Relaxed structures from a DFT study of the aqueous equilibrium [Ba(OH)(H2O)7]⁺ ⇌ [Ba(OH)2(H2O)5] + H2O + H⁺

They can include metastable forms and fragments. Learned potentials proposed many of the starting structures.

A dissolved species (1 Ba, 15 H and 8 O atoms, charge +1, singlet), relaxed in B3LYP-D4 in a continuum of water:
24
pbc="F F F"
Ba 0.043 -0.313 0.067
O -0.921 1.976 1.516
O -2.89 -0.124 -0.699
O -1.165 -1.657 -1.824
O 2.216 1.207 1.04
O 1.604 -2.33 1.243
O -1.426 -1.544 2.122
O -0.287 2.197 -1.284
O 2.276 -0.513 -1.653
H -0.955 2.54 0.722
H -1.815 2.011 1.889
H -3.116 0.632 -1.261
H -2.362 -0.762 -1.296
H -1.316 -2.11 -2.663
H 3.112 1.213 0.67
H 2.114 2.076 1.459
H 2.48 -2.585 0.917
H 1.239 -3.139 1.634
H -2.361 -1.337 2.276
H -1.068 -1.752 2.999
H 0.466 2.716 -1.609
H -0.973 2.304 -1.962
H 2.226 -0.943 -2.52
H 2.879 0.237 -1.782

A dissolved species (1 Ba, 13 H and 7 O atoms, charge +1, singlet), relaxed in B3LYP-D4 in a continuum of water:
21
pbc="F F F"
Ba 0.257 0.153 0.015
O -1.581 -1.725 -0.961
O -1.669 -0.211 2.275
O 1.771 2.234 -1.076
O 1.921 -0.977 -1.931
O -1.803 1.758 -0.983
O 0.536 1.101 2.431
O 1.27 -2.196 1.163
H -1.811 -1.837 -1.896
H -2.394 -1.939 -0.476
H -2.434 0.38 2.323
H -0.865 0.352 2.551
H 1.763 3.138 -0.725
H 1.931 2.339 -2.027
H 1.988 -1.925 -2.124
H 2.201 -0.534 -2.747
H -1.785 2.727 -0.947
H -2.741 1.523 -0.914
H 1.083 1.092 3.228
H 1.131 -2.393 2.102
H 1.231 -3.059 0.72

A dissolved species (1 Ba, 11 H and 6 O atoms, charge +1, singlet), relaxed in B3LYP-D4 in a continuum of water:
18
pbc="F F F"
Ba -0.354 -0.363 -0.316
O 1.665 -1.09 -2.086
O -1.069 1.939 -1.71
O 2.024 0.926 0.529
O -1.38 1.249 1.72
O -2.223 -1.896 -0.978
O 0.343 -1.849 1.932
H 1.611 -1.72 -2.821
H 2.5 -0.614 -2.223
H -1.936 2.111 -2.11
H -0.656 2.812 -1.619
H 2.079 1.537 1.28
H 2.927 0.594 0.412
H -1.905 2.057 1.61
H -1.517 0.982 2.642
H -2.931 -2.514 -1.201
H -0.174 -2.563 2.337
H 0.996 -1.597 2.603

A dissolved species (1 Ba, 15 H and 8 O atoms, charge +1, singlet), relaxed in B3LYP-D4 in a continuum of water:
24
pbc="F F F"
Ba 0.042 -0.287 0.093
O -0.945 2.082 1.398
O -2.866 -0.155 -0.736
O -1.119 -1.758 -1.725
O 2.213 1.231 1.07
O 1.573 -2.286 1.339
O -1.47 -1.432 2.168
O -0.237 2.157 -1.389
O 2.29 -0.54 -1.603
H -1.855 2.156 1.724
H -0.929 2.6 0.573
H -3.091 0.551 -1.358
H -2.334 -0.838 -1.276
H -1.288 -2.36 -2.461
H 3.111 1.205 0.705
H 2.13 2.111 1.468
H 2.476 -2.513 1.07
H 1.197 -3.113 1.679
H -2.421 -1.262 2.261
H -1.15 -1.564 3.073
H 0.527 2.631 -1.754
H -0.93 2.247 -2.062
H 2.234 -1.08 -2.407
H 2.842 0.218 -1.851

A dissolved species with 12 outer waters (1 Ba, 39 H and 20 O atoms, charge +1, singlet), relaxed in B3LYP-D4 in a continuum of water:
60
pbc="F F F"
Ba 0.094 -0.839 -0.291
O -1.024 1.561 0.781
O -2.858 -0.983 -0.879
O -1.097 -2.214 -2.311
O 2.337 0.694 0.633
O 1.594 -3.106 0.487
O -0.896 -1.585 2.285
O 0.102 1.085 -2.463
O 2.536 -1.093 -1.899
H -1.333 2.138 0.048
H -1.793 1.447 1.393
H -3.266 -0.228 -1.362
H -2.354 -1.548 -1.548
H -1.113 -3.17 -2.458
H 3.054 0.07 0.857
H 2.071 1.181 1.448
H 2.512 -2.796 0.626
H 1.294 -3.485 1.345
H -1.875 -1.634 2.177
H -0.752 -0.906 2.987
H 1.025 1.417 -2.458
H 0.003 0.501 -3.256
H 2.457 -1.556 -2.769
H 2.761 -0.166 -2.118
O -2.96 1.11 2.692
H -3.295 0.234 2.4
H -2.258 0.899 3.343
O 2.095 -2.263 -4.342
H 1.248 -1.765 -4.482
H 2.695 -1.95 -5.035
O 2.734 1.713 -1.866
H 3.413 2.388 -2.007
H 2.694 1.544 -0.894
O 0.982 2.032 2.575
H 1.163 2.967 2.825
H 0.261 2.051 1.897
O -3.946 1.232 -2.151
H -4.729 1.558 -1.681
H -3.237 1.893 -1.961
O -3.561 -1.409 1.65
H -3.398 -1.327 0.671
H -4.28 -2.047 1.764
O -0.246 -0.901 -4.295
H -0.654 -1.488 -3.531
H -0.896 -0.876 -5.012
O 3.97 -1.606 0.365
H 3.638 -1.488 -0.558
H 4.907 -1.837 0.288
O -0.606 0.456 4.112
H 0.056 1.07 3.703
H -0.343 0.34 5.037
O 0.339 -3.949 2.807
H 0.829 -3.882 3.64
H -0.163 -3.098 2.731
O -1.76 2.787 -1.586
H -1.052 2.249 -2.03
H -1.629 3.704 -1.871
O 1.573 4.614 3.367
H 0.793 5.185 3.449
H 2.144 5.076 2.732

A dissolved species with 12 outer waters (1 Ba, 39 H and 20 O atoms, charge +1, singlet), relaxed in B3LYP-D4 in a continuum of water:
60
pbc="F F F"
Ba -0.615 -0.667 0.177
O -1.996 1.391 1.679
O -4.131 -0.768 -0.971
O -2.107 -2.418 -1.164
O 1.306 1.344 0.918
O 0.894 -2.274 1.902
O -2.107 -1.769 2.349
O -1.251 1.37 -1.662
O 1.616 -1.256 -1.449
H -2.158 2.184 1.113
H -2.884 0.986 1.814
H -3.95 -0.164 -1.712
H -3.406 -1.472 -1.048
H -2.312 -3.327 -0.905
H 2.262 1.09 0.945
H 1.053 1.59 1.833
H 1.845 -2.272 1.664
H 0.8 -1.91 2.806
H -2.944 -1.263 2.367
H -1.597 -1.509 3.145
H -0.439 1.852 -1.924
H -1.756 1.1 -2.468
H 1.396 -1.753 -2.277
H 2.171 -0.487 -1.733
O -2.91 0.34 -3.523
H -2.529 -0.561 -3.696
H -3.079 0.73 -4.394
O 3.292 -2.135 0.525
H 3.894 -2.858 0.293
H 2.735 -1.968 -0.278
O -2.451 3.335 -0.193
H -1.856 4.1 -0.198
H -2.045 2.688 -0.823
O 3.905 0.544 0.694
H 4.65 0.829 1.272
H 3.859 -0.438 0.741
O -1.79 -2.131 -3.656
H -2.319 -2.785 -4.136
H -1.945 -2.32 -2.638
O -0.098 -1.014 4.184
H -0.005 -1.158 5.137
H -0.003 -0.041 4.043
O 0.045 1.614 3.406
H 0.004 2.364 4.017
H -0.801 1.629 2.887
O 3.244 0.903 -1.987
H 2.58 1.625 -1.93
H 3.625 0.863 -1.081
O -4.28 -0.119 1.658
H -5.192 0.066 1.924
H -4.302 -0.304 0.681
O 0.881 -2.619 -3.702
H -0.094 -2.445 -3.772
H 1.266 -2.238 -4.506
O 1.166 2.684 -1.468
H 1.255 3.648 -1.434
H 1.174 2.376 -0.527
O 5.993 1.368 2.317
H 5.723 2.049 2.953
H 6.714 1.779 1.814

A dissolved species with 12 outer waters (1 Ba, 41 H and 21 O atoms, charge +1, singlet), relaxed in B3LYP-D4 in a continuum of water:
63
pbc="F F F"
Ba 0.548 -0.722 -0.642
O 1.323 1.201 1.395
O -0.692 -1.375 -3.285
O -1.279 -2.702 -1.137
O 3.644 -0.204 1.673
O 2.363 -2.578 -1.859
O 1.557 -2.112 1.603
O 0.028 1.713 -1.944
O 3.25 0.197 -1.096
H 1.452 2.144 1.15
H 0.621 1.193 2.084
H -1.301 -0.629 -3.466
H -1.095 -1.962 -2.566
H -1.074 -3.644 -1.21
H 4.316 0.065 2.338
H 2.884 0.419 1.76
H 2.113 -2.67 -2.811
H 3.153 -2.014 -1.863
H 0.96 -2.022 2.381
H 2.368 -1.609 1.828
H 0.858 2.161 -2.214
H -0.562 1.622 -2.723
H 3.165 1.15 -1.319
H 3.624 0.159 -0.19
O -1.833 0.18 0.622
H -1.618 0.509 1.523
H -2.349 -0.66 0.744
O -5.181 -1.085 -0.993
H -4.706 -0.227 -1.091
H -6.004 -0.867 -0.53
O -3.553 1.158 -1.234
H -2.907 0.941 -0.513
H -3.91 2.032 -1.013
O 1.542 3.821 0.492
H 1.781 4.593 1.025
H 0.564 3.871 0.338
O -3.105 -2.192 0.559
H -3.915 -1.93 0.07
H -2.403 -2.466 -0.153
O 2.573 2.807 -1.832
H 2.316 3.308 -1.02
H 3.093 3.419 -2.373
O -2.557 -3.127 3.015
H -3.292 -2.926 3.614
H -2.847 -2.798 2.123
O -2.098 1.022 -3.547
H -2.558 1.403 -4.308
H -2.708 1.12 -2.773
O -0.799 0.824 3.104
H -0.642 -0.094 3.444
H -1.126 1.347 3.85
O 5.633 0.442 3.51
H 5.325 0.504 4.428
H 6.055 1.3 3.34
O -1.079 3.446 -0.129
H -1.461 2.91 0.582
H -0.768 2.786 -0.797
O 1.358 -2.703 -4.425
H 1.842 -2.15 -5.057
H 0.576 -2.162 -4.147
O -0.302 -1.782 3.658
H -1.133 -2.296 3.461
H -0.027 -2.056 4.546

A dissolved species with 12 outer waters (1 Ba, 41 H and 21 O atoms, charge +1, singlet), relaxed in B3LYP-D4 in a continuum of water:
63
pbc="F F F"
Ba -0.327 -0.096 -0.316
O -1.772 1.925 1.079
O -1.545 0.844 -3.981
O -2.003 -0.985 -2.267
O 1.886 1.396 0.746
O 1.081 -2.566 0.071
O -0.27 -0.57 2.544
O -0.477 2.292 -1.951
O 1.736 -0.064 -2.323
H -1.993 2.72 0.54
H -2.588 1.698 1.592
H -2.334 1.064 -4.496
H -1.813 0.097 -3.308
H -1.764 -1.778 -2.768
H 2.583 0.739 1.003
H 1.528 1.77 1.578
H 1.917 -2.515 -0.446
H 1.377 -2.592 1.01
H -1.197 -0.854 2.742
H -0.147 0.32 2.936
H 0.463 2.539 -2.085
H -0.817 1.923 -2.803
H 1.426 -0.178 -3.256
H 2.061 0.865 -2.262
O -2.686 -2.14 0.004
H -2.596 -1.733 -0.913
H -2.17 -2.978 -0.043
O 4.524 4.061 -2.302
H 5.348 3.556 -2.212
H 4.644 4.823 -1.714
O 0.729 -0.339 -4.854
H 1.191 0.206 -5.508
H -0.128 0.13 -4.68
O -3.888 -3.397 4.166
H -3.431 -3.469 5.019
H -3.782 -4.272 3.761
O 1.859 -2.174 2.682
H 1.902 -2.778 3.437
H 1.05 -1.612 2.805
O 3.7 -0.584 1.291
H 3.155 -1.172 1.858
H 3.718 -1.037 0.419
O 3.405 -1.831 -1.209
H 4.02 -2.272 -1.814
H 2.888 -1.176 -1.75
O -2.865 -1.351 2.607
H -2.866 -1.653 1.665
H -3.219 -2.096 3.146
O -2.152 3.997 -0.696
H -1.704 4.822 -0.457
H -1.5 3.493 -1.247
O -0.982 -4.328 -0.268
H -0.165 -3.781 -0.157
H -0.948 -4.981 0.447
O 0.244 2.158 2.885
H -0.538 2.267 2.286
H 0.174 2.849 3.56
O -3.957 1.125 2.516
H -3.637 0.195 2.643
H -3.979 1.511 3.404
O 2.274 2.558 -1.715
H 3.083 3.093 -1.882
H 2.272 2.314 -0.761

A dissolved species (1 Ba, 12 H and 7 O atoms, singlet), relaxed in B3LYP-D4 in a continuum of water:
20
pbc="F F F"
Ba -0.015 -0.326 -0.228
O 0.037 -2.917 -0.558
O -2.499 -0.118 -1.471
O 1.873 1.247 1.393
O 0.192 1.833 -2.23
O 0.58 -2.322 1.879
O 2.289 0.829 -1.115
O -1.568 0.803 1.794
H 0.484 -3.628 -1.036
H -2.855 0.714 -1.821
H -3.279 -0.653 -1.255
H 2.245 1.215 0.452
H 1.696 2.181 1.575
H 0.048 2.755 -1.972
H 1.134 1.606 -1.937
H 0.387 -2.783 0.991
H -0.124 -2.601 2.482
H 3.113 0.568 -1.547
H -1.226 0.978 2.684
H -2.512 0.619 1.919

A dissolved species (1 Ba, 8 H and 5 O atoms, singlet), relaxed in B3LYP-D4 in a continuum of water:
14
pbc="F F F"
Ba -0.452 0.012 0.132
O 1.622 1.551 -1.311
O -1.424 -2.491 0.84
O 1.535 0.469 2.025
O -2.443 1.501 0.221
O 0.294 -0.394 -2.34
H 2.558 1.328 -1.196
H 1.232 0.824 -1.909
H -1.047 -3.343 0.572
H -2.346 -2.685 1.073
H 1.464 0.382 2.988
H 2.295 1.055 1.88
H -3.191 2.111 0.244
H -0.098 -0.32 -3.22

A dissolved species (1 Ba, 10 H and 6 O atoms, singlet), relaxed in B3LYP-D4 in a continuum of water:
17
pbc="F F F"
Ba 0.818 0.326 -0.152
O 1.791 2.66 0.031
O 0.337 0.077 2.607
O -2.008 1.087 -0.194
O 2.668 -1.38 -0.459
O -1.337 -1.616 0.288
O -0.286 -0.08 -2.704
H 2.199 3.532 0.116
H 0.863 0.534 3.281
H 0.083 -0.764 3.019
H -2.241 0.175 0.068
H -2.424 1.657 0.469
H 3.4 -1.997 -0.59
H -1.481 -2.071 1.133
H -1.558 -2.276 -0.389
H -1.033 0.453 -3.02
H 0.208 -0.318 -3.504

A dissolved species with 12 outer waters (1 Ba, 36 H and 19 O atoms, singlet), relaxed in B3LYP-D4 in a continuum of water:
56
pbc="F F F"
Ba 0.256 -0.963 -0.787
O -0.523 -3.286 -1.732
O -1.684 1.009 -1.213
O 1.295 1.514 0.57
O 1.103 0.299 -3.281
O 1.622 -2.622 1.088
O 2.751 0.213 -1.171
O -0.915 -0.803 1.777
H -0.331 -3.878 -2.472
H -1.35 1.671 -1.86
H -2.51 0.611 -1.576
H 1.998 1.082 -0.006
H 1.184 2.402 0.173
H 0.682 1.185 -3.256
H 1.899 0.364 -2.693
H 0.938 -3.332 1.13
H 1.588 -2.163 1.954
H 3.477 -0.388 -0.95
H -0.21 -0.793 2.464
H -1.414 0.049 1.834
O -2.501 1.393 1.429
H -3.296 0.814 1.36
H -2.181 1.437 0.499
O 2.644 1.389 2.86
H 2.372 2.079 3.485
H 2.081 1.53 2.047
O -2.786 -2.726 1.577
H -2.08 -2.055 1.771
H -3.067 -3.08 2.434
O -0.271 2.722 -2.856
H 0.326 3.232 -2.253
H -0.586 3.351 -3.521
O -3.918 -0.458 -1.77
H -3.6 -1.404 -1.685
H -4.523 -0.44 -2.526
O 1.34 -0.981 3.356
H 1.376 -1.247 4.286
H 1.862 -0.143 3.287
O 1.441 3.817 -1.056
H 2.367 3.498 -1.224
H 1.511 4.758 -0.838
O 3.82 2.571 -1.319
H 4.403 2.664 -2.087
H 3.455 1.617 -1.342
O -3.076 -2.94 -1.279
H -3.085 -2.956 -0.302
H -2.104 -3.108 -1.52
O -0.483 -4.397 0.671
H -0.494 -4.073 -0.286
H -1.28 -3.987 1.058
O 4.867 2.494 1.319
H 4.143 2.111 1.854
H 4.513 2.538 0.403
O -4.537 -0.478 0.978
H -4.47 -0.42 -0.001
H -4.038 -1.292 1.199

A dissolved species with 12 outer waters (1 Ba, 36 H and 19 O atoms, singlet), relaxed in B3LYP-D4 in a continuum of water:
56
pbc="F F F"
Ba 0.578 -0.915 0.14
O 0.013 -2.994 -1.43
O -1.78 0.337 -0.699
O 2.575 1.376 0.58
O 1.317 0.495 -2.452
O -0.583 -2.959 1.875
O 3.077 -0.654 -0.938
O -0.535 0.871 2.087
H 0.38 -3.123 -2.316
H -1.727 1.303 -0.568
H -2.145 0.18 -1.598
H 2.99 0.662 -0.005
H 2.213 2.049 -0.039
H 1.292 1.432 -2.157
H 2.145 0.087 -2.038
H -0.337 -3.782 1.385
H -1.547 -2.844 1.707
H 3.931 -1.027 -1.192
H 0.032 0.894 2.891
H -1.415 0.511 2.363
O 1.749 -1.619 2.702
H 1.629 -0.849 3.302
H 0.962 -2.18 2.84
O 3.41 2.116 3.013
H 3.362 3.082 3.07
H 3.158 1.894 2.074
O 1.223 2.994 -1.233
H 0.39 3.079 -0.713
H 1.462 3.896 -1.545
O -2.664 -0.483 -3.166
H -3.311 -0.024 -3.722
H -1.819 -0.517 -3.687
O 1.352 0.749 4.103
H 2.117 1.318 3.819
H 1.266 0.859 5.061
O -1.042 2.858 0.318
H -1.545 3.601 0.683
H -0.833 2.262 1.082
O 0.225 -4.98 0.193
H -0.463 -5.627 -0.018
H 0.153 -4.254 -0.528
O -2.989 -0.195 2.645
H -3.109 -0.961 2.033
H -3.685 0.433 2.401
O -2.589 -2.801 -1.505
H -2.766 -2.036 -2.087
H -1.574 -2.893 -1.516
O -0.228 -0.661 -4.318
H -0.084 -0.211 -5.164
H 0.373 -0.204 -3.671
O -3.18 -2.439 1.072
H -3.013 -2.54 0.088
H -3.888 -3.064 1.288
O 2.018 5.485 -2.169
H 2.028 6.173 -1.485
H 1.431 5.837 -2.856

A dissolved species with 12 outer waters (1 Ba, 40 H and 21 O atoms, singlet), relaxed in B3LYP-D4 in a continuum of water:
62
pbc="F F F"
Ba -0.061 0.426 -0.138
O 1.428 -2.025 -0.395
O -1.542 2.058 -1.875
O 1.157 2.433 1.7
O 1.982 3.766 -1.536
O 0.94 -1.219 2.074
O 2.402 1.464 -0.344
O -2.247 1.533 1.358
H 2.387 -2.08 -0.558
H -0.917 2.433 -2.548
H -1.863 2.822 -1.354
H 1.84 2.134 1.015
H 0.886 3.335 1.421
H 1.42 4.223 -0.878
H 2.209 2.882 -1.095
H 1.199 -1.698 1.234
H 0.139 -1.668 2.41
H 3.307 1.124 -0.354
H -2.183 1.255 2.302
H -3.044 1.075 0.998
O 0.116 -1.297 -2.492
H -0.609 -1.938 -2.592
H 0.716 -1.702 -1.776
O -2.031 -1.6 0.162
H -1.966 -1.94 1.082
H -1.952 -2.368 -0.454
O -1.654 -2.026 2.873
H -1.804 -1.161 3.328
H -1.962 -2.71 3.485
O -4.181 0.058 0.081
H -4.912 -0.304 0.604
H -3.497 -0.658 0.056
O 4.268 -2.663 -1.055
H 3.935 -3.579 -1.218
H 4.798 -2.733 -0.248
O -1.836 0.523 3.875
H -0.923 0.874 4.066
H -2.386 0.778 4.63
O 0.387 2.923 -3.596
H 0.743 2.043 -3.86
H 0.997 3.25 -2.885
O 0.314 4.827 0.531
H 0.355 5.708 0.932
H -0.646 4.627 0.403
O -2.22 3.933 0.133
H -2.301 3.135 0.717
H -3.021 4.459 0.279
O 3.122 -5.141 -1.579
H 2.216 -4.99 -1.207
H 3.489 -5.875 -1.063
O 0.678 1.449 4.163
H 0.897 1.849 3.28
H 0.782 2.169 4.803
O -1.627 -3.533 -1.734
H -2.283 -4.22 -1.92
H -0.839 -4 -1.351
O 0.662 -4.433 -0.593
H 0.979 -3.447 -0.454
H 0.505 -4.791 0.294
O 1.308 0.384 -4.269
H 0.851 -0.276 -3.691
H 1.094 0.12 -5.176

A dissolved species with 12 outer waters (1 Ba, 40 H and 21 O atoms, singlet), relaxed in B3LYP-D4 in a continuum of water:
62
pbc="F F F"
Ba 0.588 -0.389 0.14
O 0.272 -3.258 -0.351
O -2.041 -0.081 -1.004
O 2.097 0.819 2.254
O 0.641 2.065 -1.21
O 0.192 -2.64 2.156
O 3.125 -0.309 -0.668
O -1.03 1.057 2.021
H 0.548 -4.174 -0.492
H -2.148 0.061 -1.973
H -2.322 -1.01 -0.808
H 3.062 0.77 2.038
H 1.852 1.761 2.346
H 0.136 2.816 -0.811
H 1.597 2.321 -1.232
H 0.261 -3.04 1.228
H -0.765 -2.647 2.365
H 3.508 -0.883 -1.346
H -1.296 0.602 2.855
H -1.849 1.407 1.607
O 0.493 -1.823 -2.49
H -0.325 -1.968 -3.016
H 0.455 -2.518 -1.757
O -2.353 -2.67 -0.174
H -2.484 -2.568 0.79
H -1.412 -3.001 -0.268
O 3.337 2.185 -1.394
H 3.312 1.198 -1.132
H 3.834 2.623 -0.688
O -0.892 3.968 0.048
H -1.684 3.396 0.153
H -0.41 3.878 0.898
O -2.944 2.063 0.333
H -2.757 1.256 -0.215
H -3.907 2.124 0.42
O -1.847 -2.235 -3.979
H -2.091 -1.279 -3.954
H -2.48 -2.668 -3.386
O -2.187 0.454 -3.703
H -1.312 0.916 -3.849
H -2.872 1.032 -4.07
O 0.569 3.202 2.355
H -0.067 2.438 2.358
H 0.44 3.654 3.202
O 2.121 -0.403 -4.104
H 2.172 -0.86 -4.956
H 1.617 -1.017 -3.511
O -1.459 -0.388 4.301
H -1.744 -0.011 5.147
H -0.488 -0.591 4.388
O 1.175 -1.006 4.124
H 0.955 -1.692 3.452
H 1.551 -0.279 3.575
O 0.21 1.616 -3.888
H 0.89 0.924 -4.064
H 0.341 1.838 -2.934
O 4.61 0.359 1.331
H 4.984 -0.424 1.761
H 4.104 0.012 0.512
O -2.58 -2.324 2.697
H -2.31 -1.633 3.347
H -2.993 -3.026 3.221
